Relaxed point defects in Mg3Ta2O8 (C2/c)

Each is one defect in a periodic cell, named by the atoms that it adds and removes. Nearby atoms may have rearranged, and its site needn't be the most stable one. Unless it was free, the lattice is the bulk crystal's, which may come from another functional.

O in place of one Ta atom (Mg24O65Ta15, charge -4, atomic moments summing to 0.9 μB), loosely relaxed in r2SCAN:
104
Lattice="-4.7634 0 -8.6043 8.8938 -8.4046 0.0708 -8.8938 -8.4046 -0.0708" pbc="T T T"
Mg -6.196 -12.378 -8.552
Mg -10.654 -8.249 -8.587
Mg -6.248 -3.678 -8.268
Mg 1.133 -8.503 -8.094
O -4.639 -11.384 -7.977
O -0.317 -7.113 -8.008
O -9.083 -7.307 -7.897
O -4.361 -3.145 -7.816
O -0.468 -11.787 -7.651
O -9.283 -11.732 -7.744
O -4.778 -15.996 -7.645
Ta -4.537 -9.493 -7.559
O -5.004 -7.563 -7.649
Ta -9.054 -5.441 -7.588
O 2.344 -10.062 -7.465
Ta -4.53 -1.297 -7.484
O -6.752 -9.628 -7.372
Ta -0.095 -5.353 -7.405
O -2.248 -13.795 -7.341
O -7.099 -13.588 -7.301
O -11.521 -9.43 -7.318
O -2.73 -9.419 -7.274
O -7.21 -5.151 -7.286
O -2.226 -5.221 -7.27
Mg -1.4 -10.544 -6.472
Mg -5.87 -6.32 -6.482
Mg -1.339 -2.203 -6.391
O 1.745 -7.888 -6.195
Mg 3.058 -6.454 -6.224
O -4.417 -13.508 -5.726
O -4.925 -9.626 -5.554
O -8.965 -9.37 -5.58
O -0.499 -13.821 -5.52
O -0.095 -9.57 -5.477
O 3.969 -9.467 -5.465
O -0.463 -5.435 -5.479
O -4.517 -5.227 -5.541
Ta -2.583 -13.818 -5.365
Ta -7.066 -9.583 -5.447
Ta -2.627 -5.393 -5.397
Ta 1.845 -9.602 -5.3
O -2.295 -11.755 -5.194
O -6.752 -7.523 -5.212
O -2.293 -3.362 -5.151
O 1.96 -11.56 -5.133
O -7.035 -11.373 -4.996
O -2.545 -7.259 -5.047
O -2.628 -15.661 -4.929
Mg -5.31 -12.144 -4.624
Mg -9.911 -8.179 -4.354
Mg -0.912 -8.153 -4.351
Mg 0.657 -12.789 -4.332
Mg -3.805 -8.614 -4.308
Mg -5.428 -3.98 -4.31
O 2.73 -6.591 -4.099
Mg 4.975 -8.647 -3.973
O 2.4 -5.255 -3.861
Mg 0.408 -5.132 -3.755
O -2.225 -9.526 -3.584
O -6.728 -5.34 -3.581
O 1.915 -9.329 -3.478
O -2.199 -1.186 -3.527
O -2.456 -13.443 -3.382
O -6.932 -9.23 -3.411
O -2.538 -5.062 -3.394
Ta -2.148 -11.38 -3.217
Ta -6.643 -7.211 -3.218
Ta -2.157 -3.049 -3.166
O -4.288 -11.415 -3.105
O -4.746 -7.381 -3.078
O -0.142 -6.908 -3.054
O -4.321 -2.976 -3.052
O -0.266 -11.602 -3.038
O -8.786 -7.277 -3.032
O -0.284 -3.366 -2.976
O 4.355 -7.56 -2.549
Mg -7.831 -10.536 -2.262
Mg -3.28 -14.669 -2.084
Mg 1.051 -10.415 -2.142
Mg -3.376 -6.28 -2.12
O -2.482 -11.384 -1.281
O -6.912 -7.208 -1.268
O 2.368 -3.334 -1.315
O 2.38 -11.563 -1.232
Ta -4.663 -11.456 -1.162
O -2.131 -7.444 -1.225
O -2.545 -3.106 -1.245
Ta -0.157 -7.059 -1.132
Ta -0.164 -15.643 -0.974
Ta 4.279 -11.352 -1.001
O 0.23 -9.12 -0.953
O 6.863 -7.432 -0.969
Mg 3.317 -7.783 -0.944
O 1.717 -6.662 -0.934
O -4.379 -5.075 -0.931
O 4.685 -4.983 -0.851
O 0.252 -0.899 -0.867
O -4.637 -9.584 -0.781
O -0.136 -13.758 -0.691
O -0.463 -5.241 -0.611
O 4.383 -9.547 -0.539
Mg 1.41 -4.716 -0.173
Mg -3.035 -8.671 -0.087
Mg 1.41 -12.775 0

Mg in place of one O atom (Mg25O63Ta16, charge +2), loosely relaxed in r2SCAN:
104
Lattice="-4.7634 0 -8.6043 8.8938 -8.4046 0.0708 -8.8938 -8.4046 -0.0708" pbc="T T T"
Mg -7.79 -8.553 -8.475
Mg -1.792 -8.152 -8.477
Mg -6.239 -12.346 -8.366
O -9.401 -7.293 -8.068
O -4.622 -3.112 -8.03
O -4.61 -11.429 -7.824
O -0.172 -7.292 -7.804
O -9.319 -11.811 -7.715
O -0.483 -11.822 -7.676
O -4.923 -7.562 -7.706
Ta -9.05 -5.39 -7.637
Ta -4.6 -1.283 -7.566
Ta -4.584 -9.569 -7.456
O -11.585 -9.383 -7.544
Mg -11.443 -7.406 -7.467
O -7.168 -5.327 -7.477
Ta -0.145 -5.449 -7.391
O -2.328 -13.812 -7.349
O -6.698 -9.621 -7.295
O 2.243 -9.464 -7.326
O -2.282 -5.424 -7.311
O -7.178 -13.62 -7.216
O -2.708 -9.357 -7.224
Mg -5.719 -14.818 -6.612
Mg -10.239 -10.516 -6.569
Mg -1.341 -10.539 -6.468
Mg -5.783 -6.326 -6.483
O -0.458 -13.828 -5.601
O -4.469 -13.62 -5.563
O -8.902 -9.356 -5.635
O -0.042 -9.355 -5.567
O -4.515 -5.13 -5.597
O 4.023 -9.662 -5.549
O -4.941 -9.571 -5.486
O -0.528 -5.464 -5.455
Ta 1.839 -9.532 -5.377
Ta -2.636 -5.351 -5.366
O -2.534 -15.69 -5.331
Ta -2.594 -13.701 -5.323
Ta -7.03 -9.651 -5.338
O -2.216 -11.758 -5.191
O -6.728 -7.508 -5.216
O 2.28 -7.547 -5.175
O -2.282 -3.306 -5.222
O 1.874 -11.418 -5.124
O -7.046 -11.49 -4.982
O -2.693 -7.192 -4.826
Mg -9.872 -8.118 -4.461
Mg -5.411 -3.819 -4.454
Mg 0.626 -12.747 -4.372
Mg -1.036 -8.143 -4.362
Mg -5.468 -12.45 -4.329
Mg 5.055 -8.597 -4.286
Mg 0.571 -4.489 -4.17
Mg -3.878 -8.654 -4.144
O -6.683 -5.245 -3.661
O -2.242 -1.049 -3.616
O -2.243 -9.569 -3.524
O 2.167 -5.369 -3.473
O -2.431 -13.559 -3.404
O 1.973 -9.271 -3.395
O -6.949 -9.221 -3.367
O -2.544 -4.947 -3.391
Ta -6.796 -7.076 -3.325
Ta -2.153 -11.412 -3.159
Ta 2.29 -7.228 -3.157
Ta -2.21 -2.916 -3.232
O -4.268 -11.559 -3.073
O -8.78 -7.18 -3.11
O -4.35 -2.913 -3.097
O -0.27 -11.623 -3.047
O 4.185 -7.389 -3.006
O 0.12 -7.297 -3.049
O -0.343 -3.182 -3.008
O -4.888 -7.477 -2.849
Mg -3.412 -6.24 -2.251
Mg -3.415 -14.67 -2.113
Mg 1.023 -10.436 -2.137
Mg 0.989 -2.071 -2.108
O -2.458 -11.622 -1.262
O 2.317 -11.634 -1.257
O -2.567 -2.967 -1.274
O -2.152 -7.397 -1.239
O 1.92 -7.251 -1.23
O -7.036 -7.174 -1.238
O 2.396 -3.171 -1.248
Ta -4.605 -11.55 -1.11
Ta 4.199 -11.408 -1.1
Mg -5.473 -8.285 -1.084
O 6.792 -7.394 -1.121
Ta -0.249 -7.27 -1.124
Ta -0.23 -15.657 -1.016
O -4.354 -5.045 -0.999
O 0.103 -9.276 -0.864
O 0.005 -0.846 -0.922
O -4.294 -9.703 -0.805
O -0.142 -5.405 -0.794
O 4.513 -5.132 -0.814
O 4.194 -9.581 -0.603
O -0.237 -13.877 -0.331
Mg 1.455 -4.515 -0.109
Mg -1.439 -4.071 -0.115
Mg 1.359 -12.786 -0.002
Mg 5.81 -8.672 -0.011

Mg in place of one O atom (Mg25O63Ta16, charge +4), loosely relaxed in r2SCAN:
104
Lattice="-4.7634 0 -8.6043 8.8938 -8.4046 0.0708 -8.8938 -8.4046 -0.0708" pbc="T T T"
Mg -1.773 -8.238 -8.532
Mg -3.593 -12.853 -8.434
Mg -7.861 -8.496 -8.433
O -4.621 -14.924 -8.136
O -9.467 -7.268 -8.053
O -0.159 -7.305 -7.888
Mg -6.916 -11.667 -7.826
O -4.861 -11.5 -7.787
O -4.715 -3.294 -7.844
O -0.396 -11.829 -7.655
O -9.09 -11.746 -7.72
O -4.951 -7.643 -7.703
Ta -9.045 -5.376 -7.597
Ta -4.579 -9.624 -7.495
O -11.731 -9.312 -7.462
Mg -11.492 -7.327 -7.465
O -7.161 -5.389 -7.465
O -7.183 -13.586 -7.355
Ta -0.151 -5.477 -7.429
Ta -4.636 -1.561 -7.409
O -2.292 -13.739 -7.301
O -6.754 -9.648 -7.341
O -2.718 -9.457 -7.262
O 2.391 -9.265 -7.308
O -2.238 -5.364 -7.336
Mg -10.27 -10.524 -6.662
Mg -5.777 -14.569 -6.491
Mg -1.301 -10.559 -6.458
Mg -5.714 -6.307 -6.515
O -8.981 -9.304 -5.695
O -0.469 -13.87 -5.551
O -4.446 -13.439 -5.552
O -0.029 -9.283 -5.617
O -4.488 -5.132 -5.564
O -4.956 -9.744 -5.473
O -0.477 -5.469 -5.496
O 4.013 -9.911 -5.418
Ta -7.145 -9.581 -5.351
Ta -2.612 -5.321 -5.396
O -2.678 -15.661 -5.319
Ta -2.588 -13.669 -5.274
Ta 1.821 -9.494 -5.333
O -6.685 -7.538 -5.29
O -2.278 -3.283 -5.25
O -7.05 -11.475 -5.232
O 1.806 -11.385 -5.211
O 2.456 -7.536 -5.158
O -2.207 -11.724 -5.148
O -2.681 -7.182 -4.872
Mg -5.15 -11.796 -4.76
Mg -5.36 -3.664 -4.606
Mg -9.973 -8.076 -4.511
Mg 0.625 -12.727 -4.397
Mg -1.035 -8.123 -4.367
Mg 0.629 -4.418 -4.25
Mg -3.847 -8.674 -4.213
Mg 4.98 -8.636 -4.211
O -6.665 -5.213 -3.74
O -2.261 -1.036 -3.589
O -2.203 -9.552 -3.513
O 1.969 -9.279 -3.4
O -7.044 -9.239 -3.423
Ta -6.754 -7.023 -3.418
O 2.127 -5.342 -3.425
O -2.442 -4.937 -3.418
O -2.447 -13.504 -3.348
Ta 2.3 -7.156 -3.152
O -8.815 -7.118 -3.168
Ta -2.181 -2.914 -3.23
O -4.267 -11.409 -3.069
Ta -2.108 -11.385 -3.08
O -0.299 -3.119 -3.069
O -4.358 -2.98 -3.071
O -0.236 -11.649 -3.009
O 0.15 -7.363 -3.03
O -4.874 -7.448 -2.942
O 4.172 -7.399 -2.914
Mg -3.373 -6.209 -2.323
Mg -3.461 -14.612 -2.076
Mg 1.084 -10.501 -2.122
Mg 1.031 -2.112 -2.086
O -7.036 -7.193 -1.402
O -2.519 -2.991 -1.281
Ta -0.2 -15.867 -1.174
O -2.501 -11.564 -1.21
Ta -4.648 -11.49 -1.158
O -2.186 -7.423 -1.249
O 6.827 -7.361 -1.179
O 1.94 -7.137 -1.17
O 2.352 -3.201 -1.165
O 2.275 -11.73 -1.115
Ta 4.168 -11.482 -1.1
Mg -5.381 -8.1 -1.142
Ta -0.293 -7.329 -1.138
O -4.309 -5.081 -0.989
O 0.175 -9.318 -0.871
O -0.117 -5.471 -0.843
O 4.325 -5.091 -0.841
O 0.039 -0.88 -0.807
O -4.421 -9.65 -0.732
O 4.219 -9.642 -0.624
Mg 1.809 -5.06 -0.559
Mg -1.438 -4.199 -0.165
Mg 5.832 -8.688 -0.053

Mg in place of one O atom (Mg25O63Ta16, charge -2), loosely relaxed in r2SCAN:
104
Lattice="-4.7634 0 -8.6043 8.8938 -8.4046 0.0708 -8.8938 -8.4046 -0.0708" pbc="T T T"
Mg -10.585 -8.159 -8.646
Mg -6.137 -12.328 -8.503
O -9.016 -7.267 -7.899
O -0.188 -7.237 -7.928
O -4.921 -2.921 -7.925
O -4.558 -11.493 -7.79
O -4.802 -15.882 -7.725
O -0.444 -11.8 -7.697
O -9.207 -11.738 -7.75
O -4.839 -7.615 -7.597
Ta -8.955 -5.408 -7.551
Mg -3.792 -4.378 -7.618
Ta -4.565 -9.566 -7.486
O -11.558 -9.46 -7.493
Ta -0.09 -5.403 -7.507
Ta -4.598 -1.095 -7.537
O -7.103 -13.64 -7.401
O -2.666 -9.448 -7.365
O 2.199 -9.375 -7.36
O -2.173 -5.325 -7.353
O -7.067 -5.226 -7.442
O -2.241 -13.813 -7.343
O -6.748 -9.68 -7.325
Mg -10.196 -10.552 -6.531
Mg -1.354 -10.567 -6.48
Mg -5.815 -6.415 -6.473
Mg 3.084 -6.389 -6.357
O -4.375 -5.115 -5.821
O -4.478 -13.613 -5.554
O -8.936 -9.432 -5.555
O -0.418 -13.776 -5.541
O -4.945 -9.652 -5.51
O 4.036 -9.561 -5.535
O -0.105 -9.392 -5.541
O -0.462 -5.413 -5.541
Ta -2.596 -13.803 -5.416
Ta -7.043 -9.724 -5.388
Ta 1.793 -9.506 -5.427
Ta -2.467 -5.502 -5.339
O -2.297 -3.352 -5.264
O -2.234 -11.774 -5.197
O 1.922 -11.434 -5.186
O -6.748 -7.604 -5.248
O 2.131 -7.569 -5.182
O -2.542 -15.66 -5.033
O -7.046 -11.548 -4.976
O -2.588 -7.337 -5.023
Mg -5.374 -3.884 -4.547
Mg -9.842 -8.142 -4.413
Mg 0.719 -12.746 -4.312
Mg -5.455 -12.442 -4.282
Mg -3.845 -8.748 -4.209
Mg 5.032 -8.593 -4.155
Mg -0.985 -8.211 -4.222
Mg 0.523 -4.944 -3.876
O -6.582 -5.339 -3.78
O -2.215 -1.118 -3.577
O -2.234 -9.593 -3.521
O 1.94 -9.403 -3.46
O -2.519 -5.08 -3.453
O -2.512 -13.469 -3.406
O -6.947 -9.263 -3.398
Ta -6.619 -7.197 -3.311
Ta -2.197 -2.974 -3.294
Ta -2.127 -11.465 -3.208
O 0.081 -6.929 -3.236
O 2.331 -5.32 -3.245
O -4.307 -11.398 -3.058
O -4.734 -7.409 -3.091
O -8.735 -7.155 -3.145
O -4.303 -3.045 -3.142
O -0.248 -11.593 -3.026
O -0.338 -3.324 -2.988
Ta 2.131 -7.42 -2.917
O 4.164 -7.518 -2.825
Mg -3.358 -6.315 -2.158
Mg 5.41 -6.251 -2.109
Mg 1.016 -2.117 -2.111
Mg 1.039 -10.332 -2.035
O -2.518 -11.555 -1.263
O 2.362 -11.613 -1.272
O -1.952 -7.269 -1.309
O -6.934 -7.183 -1.338
O -2.532 -3.099 -1.35
Ta 0.212 -7.289 -1.162
O 6.835 -7.324 -1.232
Mg 2.283 -5.231 -1.245
Ta -0.172 -15.554 -1.124
Ta 4.249 -11.467 -1.092
Ta -4.591 -11.309 -1.106
O 2.405 -3.189 -1.149
O -4.33 -5.092 -0.953
O 0.115 -0.787 -0.956
O 4.374 -5.062 -0.894
O -4.479 -9.468 -0.788
O -0.152 -9.371 -0.829
O -0.13 -13.701 -0.747
O 4.345 -9.635 -0.677
O 0.284 -5.286 -0.593
Mg -1.36 -4.194 -0.271
Mg 5.847 -8.574 -0.09
Mg -2.793 -8.529 -0.113
Mg 2.959 -8.221 -0.126
Mg 1.437 -12.799 -0.007

Mg in place of one O atom (Mg25O63Ta16, charge -4), loosely relaxed in r2SCAN:
104
Lattice="-4.7634 0 -8.6043 8.8938 -8.4046 0.0708 -8.8938 -8.4046 -0.0708" pbc="T T T"
Mg -3.368 -12.78 -8.569
Mg -6.226 -12.404 -8.458
O -4.958 -2.895 -7.985
O -9.039 -7.287 -7.878
O -0.231 -7.291 -7.932
O -9.184 -11.703 -7.751
O -4.642 -11.52 -7.756
O -4.81 -15.869 -7.72
O -0.443 -11.815 -7.705
O -4.861 -7.64 -7.604
Ta -8.963 -5.422 -7.575
O -2.249 -5.101 -7.572
Ta -4.591 -9.59 -7.495
O -11.564 -9.453 -7.507
O -7.075 -5.239 -7.47
Mg -3.972 -4.418 -7.542
Ta -4.604 -1.084 -7.549
O -7.131 -13.7 -7.374
O -2.685 -9.501 -7.381
O 2.193 -9.359 -7.354
Ta -0.248 -5.467 -7.377
O -2.251 -13.804 -7.335
O -6.76 -9.664 -7.306
Mg -1.346 -10.583 -6.485
Mg -5.817 -6.428 -6.473
Mg -1.321 -2.17 -6.463
Mg 3.039 -6.373 -6.35
O -4.436 -5.164 -5.829
O -0.406 -13.765 -5.557
Ta -2.279 -5.527 -5.55
O -4.467 -13.643 -5.517
O -4.941 -9.627 -5.504
O 4.042 -9.556 -5.548
O -8.932 -9.463 -5.538
O -0.08 -9.43 -5.544
Ta -2.58 -13.823 -5.393
Ta -7.035 -9.711 -5.365
Ta 1.825 -9.512 -5.407
O -0.295 -5.111 -5.415
O -2.361 -3.355 -5.31
O -2.231 -11.785 -5.206
O 1.968 -11.446 -5.185
O -6.766 -7.598 -5.241
O 2.15 -7.586 -5.159
O -2.543 -7.34 -5.076
O -2.514 -15.681 -5.028
O -6.994 -11.519 -4.866
Mg -5.339 -3.966 -4.563
Mg -9.868 -8.225 -4.357
Mg 0.723 -12.727 -4.332
Mg -3.798 -8.683 -4.263
Mg -0.966 -8.201 -4.275
Mg -5.413 -12.466 -4.223
Mg 5.033 -8.612 -4.143
Mg 0.634 -4.735 -3.817
O -6.621 -5.334 -3.747
O -2.214 -9.579 -3.554
O -2.258 -1.18 -3.611
O -2.404 -5.066 -3.466
O -2.481 -13.482 -3.398
O 1.972 -9.413 -3.443
O -6.951 -9.229 -3.386
Ta -6.613 -7.188 -3.296
Ta -2.212 -3.082 -3.33
Ta -2.137 -11.446 -3.209
O 0.103 -7.003 -3.217
O 2.358 -5.326 -3.168
O -0.238 -11.584 -3.056
O -4.244 -11.406 -3.07
O -4.727 -7.389 -3.114
O -8.748 -7.172 -3.14
O -4.347 -3.077 -3.142
Ta 2.136 -7.407 -2.9
O -0.332 -3.228 -2.934
O 4.183 -7.52 -2.82
Mg -7.867 -10.474 -2.163
Mg -3.301 -6.286 -2.241
Mg 1.039 -10.358 -2.053
Mg 5.398 -6.234 -2.068
O -2.576 -3.105 -1.362
O -2.466 -11.522 -1.268
O -1.968 -7.278 -1.306
O -6.928 -7.185 -1.333
O 2.336 -11.626 -1.238
Ta 0.217 -7.295 -1.157
O 6.832 -7.342 -1.24
O 2.434 -3.128 -1.234
Ta -0.185 -15.541 -1.122
Ta 4.24 -11.479 -1.11
Ta -4.571 -11.356 -1.075
Mg 2.291 -5.2 -1.124
O -4.332 -5.12 -0.973
O 0.119 -0.758 -0.955
O 4.382 -5.027 -0.924
O -0.13 -13.691 -0.762
O -4.454 -9.475 -0.806
O -0.133 -9.388 -0.839
O 4.334 -9.651 -0.688
O 0.225 -5.296 -0.608
Mg -1.395 -4.199 -0.333
Mg 5.822 -8.563 -0.078
Mg -2.813 -8.536 -0.121
Mg -5.804 -8.2 -0.076
Mg 2.948 -8.241 -0.125

Mg in place of one O atom (Mg25O63Ta16, charge +3, atomic moments summing to 0.5 μB), loosely relaxed in r2SCAN:
104
Lattice="-4.7634 0 -8.6043 8.8938 -8.4046 0.0708 -8.8938 -8.4046 -0.0708" pbc="T T T"
Mg -3.552 -12.788 -8.567
Mg -1.723 -8.274 -8.524
Mg -7.842 -8.487 -8.405
O -9.455 -7.263 -8.013
Mg -6.862 -11.699 -7.859
O -0.157 -7.292 -7.883
O -4.829 -3.043 -7.772
O -4.615 -15.82 -7.697
O -9.034 -11.756 -7.74
O -0.498 -11.796 -7.702
O -4.815 -11.513 -7.678
O -4.996 -7.633 -7.67
Ta -9.089 -5.341 -7.634
Ta -4.583 -9.596 -7.515
O -11.612 -9.388 -7.466
O -7.203 -5.347 -7.473
Ta -4.621 -1.274 -7.469
O -7.129 -13.628 -7.398
Mg -11.48 -7.415 -7.382
Ta -0.12 -5.461 -7.436
O -2.211 -5.352 -7.383
O -2.383 -13.795 -7.329
O -6.753 -9.683 -7.325
O -2.716 -9.462 -7.312
O 2.247 -9.249 -7.278
Mg -1.361 -2.19 -6.587
Mg -5.772 -14.712 -6.502
Mg -5.778 -6.296 -6.48
Mg -1.388 -10.602 -6.419
O -0.516 -13.681 -5.592
O -8.951 -9.422 -5.635
O -0.106 -9.348 -5.568
O -4.487 -5.111 -5.63
O -4.474 -13.584 -5.509
O -4.919 -9.679 -5.486
O -0.446 -5.4 -5.512
Ta -2.618 -5.334 -5.461
O 3.99 -9.704 -5.439
Ta 1.767 -9.465 -5.373
Ta -2.603 -13.729 -5.283
Ta -7.099 -9.641 -5.312
O -6.706 -7.572 -5.28
O -2.561 -15.698 -5.242
O -2.502 -11.695 -5.181
O -6.884 -11.524 -5.191
O 1.865 -11.349 -5.229
O -2.324 -3.297 -5.248
O 2.205 -7.437 -5.104
Mg -4.853 -11.701 -5.001
O -2.668 -7.196 -4.963
Mg -5.187 -3.451 -4.833
Mg 0.7 -12.691 -4.418
Mg -9.919 -8.204 -4.421
Mg -1.059 -8.133 -4.344
Mg -3.861 -8.614 -4.208
Mg 0.751 -4.44 -4.233
Mg 5.031 -8.663 -4.14
O -6.664 -5.25 -3.775
O -2.256 -9.534 -3.508
O -2.458 -4.989 -3.454
O -2.248 -1.096 -3.515
O -2.424 -13.484 -3.371
O -7.012 -9.262 -3.401
O 1.965 -9.27 -3.399
Ta -6.768 -7.033 -3.4
O -8.797 -7.149 -3.161
Ta -2.148 -2.991 -3.225
O -0.267 -11.577 -3.137
O -4.295 -11.428 -3.086
Ta -2.149 -11.38 -3.113
Ta 2.275 -7.209 -3.123
O 2.009 -5.37 -3.076
O -0.264 -3.159 -3.097
O -4.347 -2.961 -3.126
O 0.091 -7.38 -2.984
O -4.872 -7.445 -2.917
O 4.166 -7.37 -2.949
Mg -3.412 -6.176 -2.287
Mg 1.021 -10.445 -2.169
Mg -3.465 -14.56 -2.104
Mg 1.008 -2.106 -2.056
O -7.03 -7.153 -1.368
O -2.532 -3.112 -1.302
O -2.482 -11.583 -1.242
O 2.264 -11.623 -1.189
Ta -4.647 -11.463 -1.18
Ta 4.164 -11.443 -1.161
O -2.201 -7.352 -1.199
O 6.835 -7.247 -1.159
Ta -0.188 -15.741 -1.124
Mg -5.406 -8.117 -1.102
Ta -0.304 -7.284 -1.095
O 1.916 -7.267 -1.136
O 2.369 -3.15 -1.135
O -4.413 -5.066 -1.006
O 0.072 -9.337 -0.863
O 4.275 -5.091 -0.863
O 0.016 -0.854 -0.887
O -4.361 -9.633 -0.765
O -0.045 -5.445 -0.77
Mg 1.972 -5.137 -0.787
O 4.292 -9.606 -0.709
Mg 5.859 -8.618 -0.093
Mg -1.358 -4.139 -0.087

Mg in place of one O atom (Mg25O63Ta16, charge +1, atomic moments summing to 0.7 μB), loosely relaxed in r2SCAN:
104
Lattice="-4.7634 0 -8.6043 8.8938 -8.4046 0.0708 -8.8938 -8.4046 -0.0708" pbc="T T T"
Mg -7.77 -8.557 -8.485
Mg -1.758 -8.157 -8.514
Mg -6.236 -12.347 -8.355
O -9.372 -7.29 -8.067
O -4.611 -3.065 -8.025
O -4.604 -11.419 -7.831
O -0.155 -7.301 -7.794
O -9.333 -11.812 -7.713
O -0.483 -11.81 -7.683
O -4.922 -7.556 -7.697
Ta -9.045 -5.385 -7.637
Ta -4.621 -1.19 -7.592
Ta -4.57 -9.56 -7.462
O -11.568 -9.396 -7.511
Mg -11.443 -7.419 -7.49
O -7.165 -5.308 -7.461
O -2.316 -13.813 -7.355
Ta -0.147 -5.457 -7.397
O -6.693 -9.62 -7.296
O 2.148 -9.64 -7.329
O -2.69 -9.357 -7.267
O -2.282 -5.43 -7.319
O -7.194 -13.592 -7.189
Mg -5.741 -14.839 -6.642
Mg -10.253 -10.515 -6.558
Mg -1.342 -10.537 -6.469
Mg -5.795 -6.335 -6.469
O -0.458 -13.796 -5.605
O -4.471 -13.639 -5.575
O 3.981 -9.539 -5.57
O -8.9 -9.368 -5.609
O -4.519 -5.138 -5.601
O -4.921 -9.569 -5.5
O -0.07 -9.371 -5.534
O -0.536 -5.466 -5.46
Ta 1.822 -9.548 -5.402
Ta -2.639 -5.366 -5.375
O -2.509 -15.682 -5.321
Ta -2.593 -13.703 -5.336
Ta -7.023 -9.635 -5.337
O -2.234 -11.746 -5.197
O -6.725 -7.52 -5.209
O 2.189 -7.537 -5.2
O -2.286 -3.329 -5.226
O 1.878 -11.422 -5.063
O -7.023 -11.48 -4.985
O -2.691 -7.21 -4.851
Mg -9.879 -8.139 -4.41
Mg -5.422 -3.86 -4.428
Mg 0.624 -12.758 -4.342
Mg -5.462 -12.465 -4.333
Mg 5.068 -8.58 -4.295
Mg -1.045 -8.154 -4.341
Mg 0.583 -4.478 -4.207
Mg -3.894 -8.645 -4.138
O -6.684 -5.257 -3.652
O -2.262 -1.084 -3.639
O -2.264 -9.567 -3.506
O 2.157 -5.367 -3.492
O -2.441 -13.538 -3.419
O 1.959 -9.258 -3.391
O -6.915 -9.237 -3.365
O -2.544 -4.971 -3.399
Ta -6.835 -7.089 -3.294
Ta -2.163 -11.415 -3.161
Ta 2.268 -7.233 -3.186
Ta -2.207 -2.941 -3.237
O -4.273 -11.563 -3.071
O -8.777 -7.189 -3.106
O -4.353 -2.935 -3.101
O -0.279 -11.621 -3.034
O 4.163 -7.367 -3.05
O 0.096 -7.268 -3.042
O -0.334 -3.187 -3.033
O -4.875 -7.473 -2.848
Mg -3.418 -6.236 -2.237
Mg -3.412 -14.675 -2.142
Mg 1.018 -10.425 -2.138
Mg 1.012 -2.093 -2.119
O -2.456 -11.63 -1.259
O 2.408 -3.192 -1.254
O -2.562 -3 -1.288
O 2.32 -11.615 -1.248
O -2.143 -7.382 -1.23
O 6.767 -7.414 -1.235
O 1.917 -7.263 -1.246
O -6.989 -7.171 -1.245
Ta -4.6 -11.558 -1.103
Ta 4.209 -11.395 -1.1
Mg -5.439 -8.28 -1.094
Ta -0.237 -7.24 -1.112
O -4.361 -5.04 -0.995
O 0.05 -0.869 -0.961
Ta -0.217 -15.682 -0.901
O 0.086 -9.263 -0.867
O -4.278 -9.71 -0.807
O -0.143 -5.384 -0.756
O 4.529 -5.139 -0.816
O 4.241 -9.564 -0.637
O -0.243 -13.882 -0.245
Mg 1.434 -4.453 -0.058
Mg -1.428 -4.013 -0.055
Mg 1.36 -12.788 -0.001
Mg 5.876 -8.641 -0.03
